Relaxed point defects in BaSrHfSnO6 (F-43m)

Each is one defect in a periodic cell, named by the atoms that it adds and removes. Nearby atoms may have rearranged, and its site needn't be the most stable one. Unless it was free, the lattice is the bulk crystal's, which may come from another functional.

Hf in place of one O atom (Ba6Hf7O35Sn6Sr6, charge +5, atomic moments summing to 0.7 μB), loosely relaxed in r2SCAN:
60
Lattice="8.2417 4.1208 -4.1208 4.1208 -8.2417 -4.1208 -4.1208 -4.1208 -8.2417" pbc="T T T"
O 6.074 -8.293 -14.647
Sn 6.232 -6.139 -14.481
O 6.128 -4.076 -14.113
Ba 4.213 -8.241 -12.488
O 2.183 -10.525 -12.375
O 6.776 -6.599 -12.388
Ba 0.062 -12.297 -12.292
Sr 4.094 -4.154 -12.35
Hf 8.807 -6.804 -12.15
O 1.781 -8.197 -10.682
O 6.059 -4.223 -10.631
Hf 2.218 -10.095 -10.463
O 4.152 -6.319 -10.49
Sn 2.059 -6.181 -10.4
Sn 6.156 -2.229 -10.356
Hf 1.962 -2.147 -10.405
O 4.105 -2.142 -10.383
Hf 6.169 -6.242 -10.307
O -0.011 -6.037 -10.274
O 8.32 -5.923 -10.32
O 8.193 -2.061 -10.26
O 2.094 -4.17 -10.183
O 10.325 -4.022 -9.91
O 5.393 0.579 -9.742
Sr 0.123 -4.128 -8.404
O 2.007 -9.656 -8.254
Ba -0.05 -7.862 -8.29
O 2.19 -6.371 -8.282
O 6.167 -6.088 -8.319
Ba 4.076 -4.318 -8.295
O 6.165 -2.221 -8.312
O 1.857 -2.117 -8.276
Sr 3.906 -1.05 -8.304
Sr 4.189 -8.168 -8.229
O -1.989 -5.824 -8.189
Sr 8.231 -4.082 -8.248
Ba 8.248 -0.008 -8.23
O 5.749 0.225 -6.798
O 1.887 -4.127 -6.366
Sn 6.175 -6.21 -6.227
Hf 2.078 -6.136 -6.174
O 4.119 -2.262 -6.227
Hf 6.203 -2.164 -6.209
O 8.238 1.992 -6.219
O 4.134 -6.046 -6.148
O 6.29 -4.131 -6.104
Sn 2.014 -2.125 -6.148
O 8.266 -1.963 -6.147
O 2.161 -0.07 -6.143
O -0.022 -1.941 -6.009
Sn 6.311 2.26 -5.991
Sr 4.06 -4.037 -4.285
O 6.182 -1.816 -4.232
Ba 4.075 -0.057 -4.173
O 2.128 -5.86 -4.14
O 2.133 -2.272 -4.107
O 6.245 1.663 -4.136
O 1.884 0.006 -2.291
O 4.083 1.949 -2.179
Hf 2.057 -2.022 -2.078

Hf in place of one Ba atom (Ba5Hf7O36Sn6Sr6, charge +2), relaxed in r2SCAN:
60
Lattice="8.2417 4.1208 -4.1208 4.1208 -8.2417 -4.1208 -4.1208 -4.1208 -8.2417" pbc="T T T"
Hf 7.873 -8.267 -15.662
Sn 6.155 -6.112 -14.417
O 6.51 -8.254 -14.161
O 2.055 -9.983 -12.402
Ba 4.127 -8.223 -12.366
O 2.049 -6.401 -12.393
O 6.151 -5.969 -12.382
Sr 4.133 -4.053 -12.351
O 6.206 -2.336 -12.377
O 2.13 -4.105 -10.604
O -0.032 -10.466 -10.511
O 6.179 -8.262 -10.523
O 4.084 -1.919 -10.511
Hf 2.07 -10.295 -10.356
O 0.017 -6.218 -10.359
Sn 2.063 -6.196 -10.315
O 4.114 -6.173 -10.309
Hf 6.165 -6.183 -10.282
Sn 6.171 -2.06 -10.326
O 8.271 -6.176 -10.218
Hf 1.993 -2.161 -10.243
O 2.12 -8.281 -10.107
O 6.196 -4.105 -10.09
Ba 0.01 -8.238 -8.26
O 6.125 -6.392 -8.252
Sr 8.186 -4.157 -8.255
O 1.99 -2.337 -8.251
O 6.053 -1.743 -8.291
O 6.08 1.778 -8.298
Sr 4.153 -8.196 -8.168
O 1.971 -5.924 -8.246
Sr -0.067 -4.228 -8.198
Ba 4.127 -4.155 -8.208
O 10.505 -2.681 -8.206
Sr 4.16 0.03 -8.011
O -2.449 -4.133 -6.714
O 2.068 -8.235 -6.564
O 6.19 -4.092 -6.433
O 4.132 -6.228 -6.276
O 8.274 -6.037 -6.332
O -0.039 -2.303 -6.269
O 8.268 -2.155 -6.312
Hf 2.115 -6.23 -6.176
Sn 6.173 -6.183 -6.176
Sn 2.042 -2.109 -6.164
Hf 6.178 -2.053 -6.195
O 4.118 -2.003 -6.202
Sn 6.229 2.124 -6.174
O -0.004 -6.066 -6.127
O 2.209 -4.169 -5.857
O 6.275 0.046 -5.912
Ba 0.001 -4.073 -4.092
Sr 4.175 -4.089 -4.137
O 1.951 -1.805 -4.133
Ba 4.069 -0.04 -4.133
O 6.421 2.655 -4.083
O 2.135 -4.122 -2.364
O 0.022 -2.04 -2.092
Hf 2.053 -2.006 -2.044
O 2.239 0.019 -1.851

Hf in place of one Ba atom (Ba5Hf7O36Sn6Sr6, charge +1, atomic moments summing to 0.9 μB), loosely relaxed in r2SCAN:
60
Lattice="8.2417 4.1208 -4.1208 4.1208 -8.2417 -4.1208 -4.1208 -4.1208 -8.2417" pbc="T T T"
Hf 7.885 -8.263 -15.641
O 8.26 -6.409 -14.59
Sn 6.097 -6.058 -14.387
O 6.59 -8.344 -14.136
O 2.02 -9.97 -12.404
Ba 4.137 -8.214 -12.381
O 2.143 -6.364 -12.388
Sr 4.105 -3.975 -12.366
O 6.311 -2.317 -12.381
O 5.985 -5.836 -12.275
O 2.133 -4.122 -10.586
O 4.118 -2.027 -10.627
O 6.17 -8.251 -10.542
O 0.025 -6.222 -10.458
Hf 2.069 -10.309 -10.364
Sn 2.062 -6.194 -10.307
Hf 6.157 -6.174 -10.257
O 8.259 -6.205 -10.31
Sn 6.182 -2.074 -10.315
Hf 2.01 -2.161 -10.243
O 8.253 -1.976 -10.155
O 2.103 -8.287 -10.126
O 4.103 -6.241 -10.127
O 6.229 -4.104 -10.024
Ba 0.003 -8.26 -8.293
O 10.67 -2.784 -8.312
O 5.935 -1.728 -8.292
O 6.137 1.782 -8.301
Sr 4.132 -8.162 -8.219
O 6.236 -6.369 -8.227
O 1.883 -5.925 -8.245
Sr -0.07 -4.234 -8.181
Ba 4.114 -4.151 -8.206
Sr 8.195 -4.152 -8.232
O 2.047 -2.342 -8.241
Sr 4.155 0.056 -8.006
O -2.394 -4.161 -6.703
O 2.048 -8.252 -6.629
O 8.151 -2.195 -6.491
O 4.138 -6.257 -6.418
O 6.117 -4.092 -6.395
O 8.285 -6.007 -6.255
O -0.028 -2.323 -6.318
Hf 2.132 -6.258 -6.171
Sn 6.172 -6.174 -6.169
Sn 2.033 -2.104 -6.157
Hf 6.15 -2.046 -6.2
Sn 6.224 2.13 -6.176
O 4.088 -2 -6.115
O 8.266 2.091 -6.119
O 6.265 0.052 -5.928
O 2.221 -4.183 -5.834
Ba -0.011 -4.072 -4.095
Sr 4.179 -4.064 -4.112
O 1.878 -1.739 -4.137
Ba 4.081 -0.019 -4.131
O 6.329 2.602 -4.087
O 2.148 -4.023 -2.413
Hf 2.055 -1.978 -2.049
O 2.287 0.043 -1.833

Hf in place of one Sr atom (Ba6Hf7O36Sn6Sr5, charge +2), relaxed in r2SCAN:
60
Lattice="8.2417 4.1208 -4.1208 4.1208 -8.2417 -4.1208 -4.1208 -4.1208 -8.2417" pbc="T T T"
O 5.945 -8.24 -14.453
O 8.233 -6.418 -14.381
Sn 6.139 -6.192 -14.42
Ba 4.108 -8.232 -12.385
Ba 8.049 -4.132 -12.356
Sr 4.142 -4.04 -12.425
O 6.089 -2.085 -12.362
O 2.166 -10.298 -12.33
O 6.136 -6.208 -12.337
Hf 1.976 -10.417 -10.356
O -1.861 -8.262 -10.382
O 5.831 -4.168 -10.401
O 2.34 -4.113 -10.361
Hf 6.164 -6.218 -10.254
Sn 2.016 -6.103 -10.336
O 8.245 -2.364 -10.317
O -0.005 -2.261 -10.291
Sn 6.159 -2.102 -10.299
Hf 2.041 -2.033 -10.292
O -0.003 -5.957 -10.159
O 8.246 -5.882 -10.236
O 4.107 -1.79 -10.161
O 1.878 -8.247 -10.128
O 4.071 -6.738 -10.009
Hf 3.261 -8.25 -8.602
O 2.125 -10.082 -8.275
O 2.195 -6.382 -8.27
Sr -0.097 -4.097 -8.339
Ba 12.324 -4.139 -8.292
O 10.206 -2.17 -8.264
O 6.231 -6.082 -8.228
Ba 4.115 -4.112 -8.215
Sr 8.151 -4.135 -8.169
O 1.918 -2.06 -8.213
O 6.255 -2.14 -8.249
Sr 4.01 -0.069 -8.209
Ba 8.238 -0.018 -8.215
O 2.55 -8.233 -6.568
O 1.745 -4.123 -6.285
O 2.384 0.006 -6.258
O 5.914 0.025 -6.328
Sn 6.146 -6.17 -6.189
Hf 2.038 -6.146 -6.164
O -1.783 -4.133 -6.214
O 6.381 -4.106 -6.189
O 4.103 -2.273 -6.203
Hf 6.159 -2.059 -6.201
Sn 2.024 -2.022 -6.153
Sn 6.173 2.065 -6.193
O 8.208 -1.812 -6.081
O 8.231 1.791 -6.15
O 4.101 -5.869 -5.998
O -0.042 -1.529 -5.812
Sr 4.075 -4.03 -4.164
O 2.208 -2.171 -4.123
O 6.116 -2.107 -4.102
Ba 4.084 0.033 -4.122
O 6.223 2.11 -4.141
Hf 2.016 -2.034 -2.095
O 1.91 0.009 -2.037

Hf in place of one Sr atom (Ba6Hf7O36Sn6Sr5, charge +1, atomic moments summing to 0.7 μB), loosely relaxed in r2SCAN:
60
Lattice="8.2417 4.1208 -4.1208 4.1208 -8.2417 -4.1208 -4.1208 -4.1208 -8.2417" pbc="T T T"
O 5.967 -8.236 -14.427
Sn 6.14 -6.187 -14.407
O 8.231 -6.41 -14.349
O 2.126 -10.314 -12.352
Ba 4.098 -8.233 -12.365
Sr 4.153 -4.073 -12.422
Ba 8.096 -4.136 -12.376
O 6.126 -2.098 -12.362
O 6.087 -6.175 -12.331
Hf 2.005 -10.391 -10.367
O -1.875 -8.26 -10.362
O 5.842 -4.164 -10.386
O 2.314 -4.106 -10.381
O 1.907 -8.261 -10.258
Sn 2.035 -6.12 -10.348
O 8.236 -5.908 -10.276
O 8.243 -2.362 -10.284
O -0.004 -2.238 -10.276
Sn 6.16 -2.106 -10.306
Hf 2.038 -2.036 -10.288
Hf 6.14 -6.228 -10.246
O 0.009 -5.989 -10.188
O 4.105 -1.809 -10.195
O 4.048 -6.671 -10.017
Hf 3.23 -8.234 -8.503
O 2.154 -10.124 -8.268
O 2.167 -6.311 -8.251
Sr -0.083 -4.128 -8.342
O 6.217 -2.115 -8.254
O 6.29 -6.037 -8.229
Ba 4.104 -4.11 -8.221
Sr 8.158 -4.135 -8.171
O 10.239 -2.15 -8.248
O 1.937 -2.087 -8.216
Sr 4.029 -0.06 -8.225
Ba 8.228 0.001 -8.213
O 2.504 -8.226 -6.496
O 1.746 -4.119 -6.27
O 2.385 0.005 -6.306
O 5.927 0.026 -6.308
Sn 6.148 -6.182 -6.199
Hf 2.037 -6.135 -6.152
O -1.806 -4.143 -6.229
O 6.36 -4.107 -6.179
O 4.093 -2.266 -6.195
Hf 6.148 -2.058 -6.202
Sn 6.165 2.065 -6.182
Sn 2 -2.013 -6.142
O 8.205 -1.838 -6.122
O 8.228 1.804 -6.112
O 4.101 -5.888 -6.031
O -0.067 -1.626 -5.904
Ba 4.099 -8.26 -4.162
Sr 4.09 -4.038 -4.147
O 2.224 -2.211 -4.119
O 6.138 -2.066 -4.126
Ba 4.066 0.025 -4.123
O 6.175 2.144 -4.136
Hf 2.018 -2.028 -2.098
O 1.988 0.003 -1.97

Sn in place of one O atom (Ba6Hf6O35Sn7Sr6, charge +2), loosely relaxed in r2SCAN:
60
Lattice="8.2417 4.1208 -4.1208 4.1208 -8.2417 -4.1208 -4.1208 -4.1208 -8.2417" pbc="T T T"
O 4.158 -10.168 -14.298
O 6.6 -8.333 -13.981
Sn 7.73 -6.707 -13.233
Ba 4.239 -8.195 -12.38
O 2.203 -6.249 -12.371
Sr 4.175 -4.013 -12.384
O 6.136 -2.136 -12.409
O 1.78 -10.157 -12.302
O 6.046 -5.899 -12.323
O -0.03 -6.291 -10.473
O 1.996 -4.127 -10.454
O 8.273 -6.188 -10.369
Sn 6.194 -2.056 -10.358
Hf 2.228 -10.284 -10.313
Sn 2.078 -6.178 -10.346
Hf 6.226 -6.198 -10.269
O 4.153 -2.277 -10.336
Hf 2.079 -2.101 -10.311
O 5.977 0.037 -10.308
O 2.039 -8.252 -10.249
O 4.151 -6.226 -10.204
O 6.338 -4.12 -10.189
Sr 0.086 -4.098 -8.36
O 9.996 -2.401 -8.437
O 1.979 -5.988 -8.312
Ba 4.186 -4.262 -8.268
Sr 8.162 -4.19 -8.305
Ba 12.323 -4.113 -8.271
Sr 4.049 -8.182 -8.166
Ba 0.012 -7.945 -8.198
O 6.28 -6.254 -8.216
O 2.159 -2.378 -8.196
O 6.265 -2.093 -8.249
Sr 4.187 -0.927 -8.092
Sn 10.103 -1.72 -6.611
O 1.948 -8.175 -6.387
O -0.027 -5.908 -6.393
O 0.026 -2.216 -6.435
O 2.161 -0.031 -6.414
O 9.853 0.21 -6.382
O 4.114 -6.29 -6.291
Hf 2.056 -6.132 -6.256
O 8.263 -2.285 -6.259
O 6.117 -4.129 -6.194
Sn 6.187 2.118 -6.231
Sn 6.193 -6.161 -6.136
Sn 2.078 -2.097 -6.14
Hf 6.285 -2.08 -6.144
O 6.325 0.009 -6.131
O 4.181 -2.099 -6.018
O 2.229 -4.121 -5.853
Ba -0.138 -4.052 -4.259
Sr 4.326 -3.955 -4.241
O -1.746 -1.952 -4.164
O 1.843 -1.738 -4.157
Ba 4.15 0.027 -4.167
O 6.097 2.243 -4.108
Hf 2.01 -1.929 -2.116
O -0.03 -1.76 -1.982
O 2.256 0.075 -1.87

Sn in place of one O atom (Ba6Hf6O35Sn7Sr6, charge +4), loosely relaxed in r2SCAN:
60
Lattice="8.2417 4.1208 -4.1208 4.1208 -8.2417 -4.1208 -4.1208 -4.1208 -8.2417" pbc="T T T"
O 5.81 -8.274 -14.531
Sn 5.752 -6.296 -14.518
O 6.646 -6.253 -12.571
O 9.849 -6.206 -12.549
O 2.371 -10.404 -12.374
Ba 4.113 -8.264 -12.373
O 5.998 -2.133 -12.365
Sr 4.036 -3.986 -12.238
Ba 8.24 -3.769 -12.001
O 4.112 -6.368 -10.477
Hf 2.481 -10.414 -10.409
O 1.625 -8.417 -10.371
O 6.012 -4.128 -10.371
O -1.587 -8.435 -10.347
Sn 2.036 -6.227 -10.322
Hf 6.193 -6.206 -10.304
O 2.2 -4.145 -10.326
Hf 2.026 -2.09 -10.313
Sn 6.138 -2.037 -10.276
O -0.003 -6.018 -10.065
O 8.223 -5.95 -10.143
O 4.09 -1.833 -10.13
Sn -0.019 -9.842 -9.882
Sr 0.144 -4.166 -8.369
O 6.034 -6.222 -8.281
Sr 8.138 -4.259 -8.278
Ba 4.124 -4.15 -8.284
Ba 8.246 -0.022 -8.257
O 2.216 -6.243 -8.246
O 1.865 -2.099 -8.24
O 6.334 -2.112 -8.231
O 10.073 -2.138 -8.249
Sr 4.174 -8.139 -8.112
Sr 4.126 -0.207 -8.08
O 2.227 -8.247 -6.259
O 4.128 -2.204 -6.342
O 2.284 0.009 -6.288
O 5.937 0.014 -6.303
O 0.008 -6.162 -6.203
Sn 6.21 -6.199 -6.191
Hf 2.116 -6.144 -6.161
O -1.836 -4.118 -6.236
O 1.964 -4.111 -6.205
O 6.372 -4.124 -6.217
Sn 2.118 -2.053 -6.181
Hf 6.132 -2.061 -6.188
Sn 6.147 2.052 -6.218
O 4.16 -6.033 -5.974
O 0.145 -1.742 -5.822
O 8.099 -1.638 -5.8
Sr 4.13 -3.945 -4.354
Ba 8.235 4.046 -4.183
O 2.301 -2.164 -4.109
O 5.94 -2.16 -4.116
Ba 4.132 0 -4.125
O 6.336 2.001 -4.142
O -0.005 -2.216 -2.242
O 4.114 1.882 -2.207
Hf 2.087 -2.053 -2.075
O 1.894 -0.037 -2.125

Sn in place of one O atom (Ba6Hf6O35Sn7Sr6, charge +6), loosely relaxed in r2SCAN:
60
Lattice="8.2417 4.1208 -4.1208 4.1208 -8.2417 -4.1208 -4.1208 -4.1208 -8.2417" pbc="T T T"
Sn 6.009 -6.038 -14.534
O 6.775 -7.855 -13.933
Sn 8.232 -6.688 -12.657
O 6.464 -5.737 -12.481
O 2.163 -10.461 -12.356
Ba 4.167 -8.259 -12.438
Sr 3.981 -4.098 -12.384
O 6.02 -2.117 -12.37
O 8.249 -6.533 -10.641
O 1.787 -8.238 -10.515
O 4.135 -6.149 -10.516
Hf 2.264 -10.131 -10.427
Sn 2.053 -6.191 -10.365
O 2.044 -4.135 -10.431
Hf 2.032 -2.21 -10.358
Hf 6.11 -6.258 -10.276
O 10.105 -4.107 -10.264
O 4.132 -2.261 -10.32
Sn 6.185 -2.264 -10.337
O -0.002 -6.005 -10.214
O 6.444 -4.24 -10.151
O 5.312 0.554 -9.869
Sr 0.077 -4.125 -8.398
O 1.824 -9.909 -8.31
O 6.14 -6.332 -8.295
O 2.198 -6.202 -8.285
Sr 8.177 -4.165 -8.259
O 1.96 -2.259 -8.274
O 6.277 -2.091 -8.286
Ba 8.187 0.013 -8.274
Ba 0.035 -7.78 -8.239
Ba 4.128 -4.342 -8.209
O 10.144 -2.267 -8.236
Sr 4.076 -1.096 -8.208
Sr 4.181 -8.235 -8.056
O -0.092 -5.849 -6.364
O 2.065 -0.05 -6.44
O 8.279 -6.049 -6.267
Hf 2.066 -6.169 -6.166
Sn 6.2 -6.199 -6.185
O 6.195 -4.155 -6.222
O 4.13 -2.193 -6.152
Sn 2.041 -2.109 -6.159
Hf 6.199 -2.093 -6.15
O 6.259 0.01 -6.21
Sn 6.195 2.09 -6.174
O 4.11 -6.232 -6.126
O 2.108 -4.145 -6.065
O 0.009 -2.076 -6.046
O 8.221 -2.07 -6.016
Sr 4.108 -3.943 -4.276
O 6.106 -2.069 -4.153
Ba 4.102 -0.036 -4.19
O 2.095 -1.934 -4.142
O 6.146 2.158 -4.131
Ba 8.242 4.082 -4.141
O 2.313 -4.105 -2.341
O -0.024 -1.995 -2.213
Hf 2.066 -2.01 -2.116
O 2.055 0.013 -2.057

Sn in place of one O atom (Ba6Hf6O35Sn7Sr6, charge -2), loosely relaxed in r2SCAN:
60
Lattice="8.2417 4.1208 -4.1208 4.1208 -8.2417 -4.1208 -4.1208 -4.1208 -8.2417" pbc="T T T"
O 5.512 -8.389 -14.684
Sn 5.924 -6.151 -14.451
Sn 8.163 -6.783 -13.75
O 1.986 -10.208 -12.389
Ba 4.161 -8.231 -12.373
O 2.25 -6.139 -12.352
Sr 4.028 -3.971 -12.307
O 5.486 -5.917 -12.221
O 4.115 -2.007 -10.462
O 2.004 -8.21 -10.39
O 0 -6.095 -10.424
Hf 6.157 -6.145 -10.367
O 2.221 -4.138 -10.359
Hf 2.3 -10.257 -10.349
Sn 2.095 -6.181 -10.295
O 8.24 -5.956 -10.311
O 6.064 -4.078 -10.259
Hf 2.02 -2.017 -10.347
Sn 6.188 -1.996 -10.308
O -0.008 -2.444 -10.111
O 8.242 -2.278 -10.125
O 4.123 -6.381 -9.924
Sr 8.134 -4.165 -8.375
O -1.939 -6.137 -8.255
Sr 0.085 -4.169 -8.266
Ba 4.125 -4.175 -8.268
O 2.219 -2.07 -8.258
Sr 4.194 -8.207 -8.178
Ba -0.017 -8.091 -8.21
O 1.874 -6.095 -8.25
O 6.329 -6.142 -8.229
O 6.032 -2.07 -8.231
Sr 4.139 -0.571 -7.779
O -1.528 -4.128 -6.351
O 0.148 -1.866 -6.385
O 8.109 -1.845 -6.387
O 4.123 -6.051 -6.264
O 1.888 -4.119 -6.254
Sn 6.177 2.066 -6.254
O 2.211 -8.224 -6.24
Hf 2.044 -6.177 -6.176
Sn 6.209 -6.19 -6.181
O 6.384 -4.134 -6.227
O 2.26 0.012 -6.223
O 5.987 -0.015 -6.21
Sn 2.093 -2.098 -6.141
Hf 6.193 -2.127 -6.111
O 8.233 1.883 -5.965
O 4.12 -2.331 -5.923
Ba 4.094 -8.264 -4.223
O 2.094 -6.072 -4.197
O 6.083 2.001 -4.164
Ba 0.002 -4.1 -4.139
O 1.885 -1.95 -4.124
O -1.521 -1.899 -4.12
Ba 4.118 0.023 -4.089
Sr 4.105 -4.272 -3.958
O 2.089 -4.035 -2.199
Hf 2.033 -2.055 -2.064
O 1.86 0.011 -2.121

Sn in place of one O atom (Ba6Hf6O35Sn7Sr6, charge +3, atomic moments summing to 0.7 μB), loosely relaxed in r2SCAN:
60
Lattice="8.2417 4.1208 -4.1208 4.1208 -8.2417 -4.1208 -4.1208 -4.1208 -8.2417" pbc="T T T"
Sn 6.068 -6.14 -14.504
O 6.293 -8.212 -14.334
Sn 8.256 -6.536 -12.707
O 1.801 -10.239 -12.352
Ba 4.188 -8.219 -12.424
O 2.277 -6.161 -12.387
O 6.02 -6.027 -12.416
Sr 4.145 -4.056 -12.338
O 8.252 -6.034 -10.677
O -0.005 -6.173 -10.491
Hf 2.237 -10.264 -10.41
Sn 2.069 -6.163 -10.356
O 2.066 -4.112 -10.448
Hf 1.996 -2.075 -10.38
O 4.096 -2.142 -10.442
O 2.007 -8.239 -10.316
Hf 6.128 -6.179 -10.307
O 6.172 -4.112 -10.347
Sn 6.181 -2.032 -10.327
O 4.128 -6.279 -10.162
O 8.258 -2.02 -10.174
O 6.066 0.058 -10.242
O -0.023 -2.076 -10.149
Sr 0.084 -4.069 -8.371
O 2.194 -10.162 -8.276
O -1.953 -6.053 -8.26
O 6.386 -6.136 -8.302
O 1.941 -5.999 -8.267
Ba 4.112 -4.247 -8.268
Sr 8.124 -4.074 -8.321
O 2.056 -2.274 -8.254
O 6.142 -2.174 -8.258
Sr 4.083 -8.193 -8.163
Ba 0.012 -7.747 -8.208
Sr 4.062 -1.023 -8.198
Ba 8.185 0.016 -8.25
O 4.137 -6.241 -6.411
O 0.022 -2.121 -6.393
O 8.224 -2.144 -6.419
O 2.149 -0.012 -6.331
O 2.076 -8.199 -6.229
Sn 6.175 -6.173 -6.203
Hf 2.105 -6.138 -6.153
O 6.162 -4.136 -6.162
Sn 2.057 -2.085 -6.153
Hf 6.217 -2.088 -6.15
O 6.146 0.014 -6.214
Sn 6.207 2.094 -6.176
O 2.118 -4.114 -6.025
O 4.133 -2.154 -6.033
O 8.234 2.028 -6.029
Sr 4.142 -4.066 -4.182
Ba 4.11 -0.014 -4.178
O 5.923 2.182 -4.159
O 2.361 -6.158 -4.106
O 1.817 -1.901 -4.142
O 2.08 -4.095 -2.13
Hf 2.041 -2.01 -2.114
O 2.076 0.032 -2.067
Ba 0.012 -0.035 -0.024

Sn in place of one O atom (Ba6Hf6O35Sn7Sr6, charge +1, atomic moments summing to 0.7 μB), loosely relaxed in r2SCAN:
60
Lattice="8.2417 4.1208 -4.1208 4.1208 -8.2417 -4.1208 -4.1208 -4.1208 -8.2417" pbc="T T T"
O 4.137 -10.182 -14.346
O 6.525 -8.403 -14.112
Sn 7.869 -6.647 -13.229
Ba 4.262 -8.195 -12.407
O 2.151 -6.287 -12.377
Sr 4.177 -4.03 -12.405
O 6.121 -2.153 -12.401
O 1.834 -10.13 -12.314
O 6.104 -5.757 -12.302
O 1.96 -4.154 -10.468
O -0.022 -6.317 -10.448
Hf 2.233 -10.245 -10.316
Sn 2.092 -6.173 -10.35
Hf 6.24 -6.176 -10.304
O 8.283 -6.15 -10.283
O 4.166 -6.146 -10.264
O 4.149 -2.318 -10.338
Hf 2.061 -2.115 -10.348
Sn 6.191 -2.046 -10.348
O 5.951 0.051 -10.317
O 2.181 -8.221 -10.225
O 6.385 -4.092 -10.122
Sr 0.078 -4.09 -8.364
O 9.89 -2.378 -8.44
O 2.006 -5.986 -8.304
Ba 4.188 -4.267 -8.272
Sr 8.161 -4.224 -8.27
Ba 12.313 -4.117 -8.26
Sr 4.07 -8.168 -8.166
Ba 0.016 -7.922 -8.186
O 6.219 -6.281 -8.22
O 2.12 -2.398 -8.208
O 6.251 -2.058 -8.244
Sr 4.104 -0.96 -8.135
Sn 10.111 -1.811 -6.56
O 1.973 -8.173 -6.385
O -0.034 -5.858 -6.428
O 0.046 -2.259 -6.423
O 2.124 -0.024 -6.402
O 4.104 -6.287 -6.237
Hf 2.047 -6.128 -6.239
O 6.11 -4.13 -6.228
O 8.227 -2.242 -6.198
Hf 6.252 -2.072 -6.152
Sn 6.193 2.113 -6.236
Sn 6.184 -6.168 -6.144
Sn 2.065 -2.104 -6.137
O 6.312 0.011 -6.12
O 4.155 -2.095 -6.023
O 2.25 -4.125 -5.839
Ba -0.127 -4.077 -4.245
Sr 4.303 -3.968 -4.221
O -1.697 -1.95 -4.152
Ba 4.128 0.024 -4.173
O 1.852 -1.737 -4.148
O 6.123 2.207 -4.132
O 1.673 -3.944 -2.296
Hf 2.009 -1.961 -2.112
O -0.02 -1.788 -1.967
O 2.246 0.06 -1.863

Sn in place of one O atom (Ba6Hf6O35Sn7Sr6, charge +5, atomic moments summing to 0.8 μB), loosely relaxed in r2SCAN:
60
Lattice="8.2417 4.1208 -4.1208 4.1208 -8.2417 -4.1208 -4.1208 -4.1208 -8.2417" pbc="T T T"
Sn 5.985 -6.102 -14.54
O 4.135 -10.117 -14.345
O 6.663 -8.047 -14.108
Sn 8.278 -6.572 -12.912
O 6.203 -6.005 -12.457
O 1.852 -10.318 -12.357
Ba 4.182 -8.214 -12.419
O 2.253 -6.131 -12.383
Sr 4.052 -4.069 -12.342
O 8.253 -6.625 -10.874
Hf 2.292 -10.183 -10.453
O 6.015 -8.303 -10.355
O 2.143 -8.217 -10.372
O -0.004 -6.259 -10.45
Sn 2.073 -6.16 -10.356
O 1.951 -4.093 -10.385
O 4.117 -2.244 -10.371
Hf 6.138 -6.236 -10.305
O 4.156 -6.08 -10.318
O 6.421 -4.18 -10.287
Hf 2.026 -2.105 -10.342
Sn 6.163 -2.147 -10.292
O 9.982 -4.1 -10.218
O 5.478 0.373 -9.875
Sr 0.12 -4.122 -8.4
O 2.061 -10.002 -8.302
O 6.376 -6.177 -8.31
O 1.994 -6.073 -8.272
Sr 8.103 -4.159 -8.281
O 6.131 -2.136 -8.251
Sr 4.165 -8.225 -8.182
Ba -0.004 -7.775 -8.189
O -2.038 -6.025 -8.205
Ba 4.118 -4.283 -8.234
O 2.063 -2.228 -8.243
Ba 8.172 0.034 -8.238
Sr 4.055 -0.953 -8.109
O 4.114 -6.405 -6.397
O 0.012 -2.392 -6.369
O 8.205 -2.372 -6.41
Hf 2.085 -6.164 -6.162
Sn 6.182 -6.189 -6.199
O -0.053 -5.897 -6.171
O 6.353 -0.002 -6.161
O 10.172 0.032 -6.188
Sn 6.177 2.086 -6.188
O 6.01 -4.155 -6.127
O 2.251 -4.149 -6.059
Sn 2.035 -2.131 -6.137
Hf 6.201 -2.105 -6.13
O 4.126 -2.07 -6.021
Sr 4.116 -4.032 -4.225
Ba 4.112 -0.04 -4.152
O 2.347 -6.123 -4.099
O 1.872 -1.98 -4.123
O 5.996 2.155 -4.136
Hf 2.036 -2.001 -2.097
O -0.036 -1.883 -2.061
O 2.227 0.029 -2.055
Ba -0.007 -0.023 -0.032

Sn in place of one O atom (Ba6Hf6O35Sn7Sr6, charge -1, atomic moments summing to 0.6 μB), loosely relaxed in r2SCAN:
60
Lattice="8.2417 4.1208 -4.1208 4.1208 -8.2417 -4.1208 -4.1208 -4.1208 -8.2417" pbc="T T T"
O 5.581 -8.368 -14.686
Sn 5.929 -6.129 -14.475
Sn 8.172 -6.809 -13.723
O 1.957 -10.208 -12.38
Ba 4.195 -8.213 -12.389
O 2.268 -6.144 -12.347
Sr 4.044 -3.987 -12.313
O 5.566 -5.913 -12.24
Hf 2.335 -10.224 -10.377
O 1.957 -8.218 -10.398
Hf 6.157 -6.155 -10.35
O 0 -6.08 -10.414
O 8.233 -5.964 -10.374
O 2.245 -4.137 -10.361
O 4.109 -1.934 -10.431
Sn 2.095 -6.182 -10.297
O 6.04 -4.08 -10.264
Hf 2.018 -2.031 -10.339
Sn 6.18 -2.004 -10.303
O 8.233 -2.266 -10.158
O -0.007 -2.427 -10.094
O 4.121 -6.409 -9.944
Sr 8.147 -4.161 -8.368
O -1.95 -6.153 -8.251
O 1.872 -6.113 -8.252
Sr 0.08 -4.18 -8.265
Ba 4.126 -4.189 -8.268
Sr 4.189 -8.209 -8.163
Ba -0.022 -8.102 -8.211
O 6.343 -6.139 -8.229
O 2.214 -2.084 -8.248
O 6.048 -2.083 -8.226
Sr 4.142 -0.62 -7.771
O -1.614 -4.104 -6.355
O 0.153 -1.857 -6.375
O 8.117 -1.834 -6.38
O 4.122 -6.055 -6.267
O 2.203 -8.227 -6.219
Hf 2.045 -6.175 -6.181
Sn 6.211 -6.188 -6.179
O 1.873 -4.123 -6.246
O 6.403 -4.138 -6.216
O 2.273 0.001 -6.221
O 5.985 -0.021 -6.214
Sn 6.169 2.06 -6.247
Sn 2.098 -2.108 -6.13
Hf 6.204 -2.134 -6.104
O 8.226 1.904 -5.977
O 4.128 -2.348 -5.911
Ba 4.09 -8.264 -4.216
O 2.097 -6.075 -4.196
O 6.069 2.001 -4.162
Ba -0.024 -4.091 -4.143
O 1.876 -1.957 -4.118
O -1.599 -1.879 -4.139
Ba 4.121 0.021 -4.084
Sr 4.098 -4.244 -3.993
O 2.104 -4.037 -2.194
Hf 2.037 -2.05 -2.065
O 1.854 0.014 -2.106
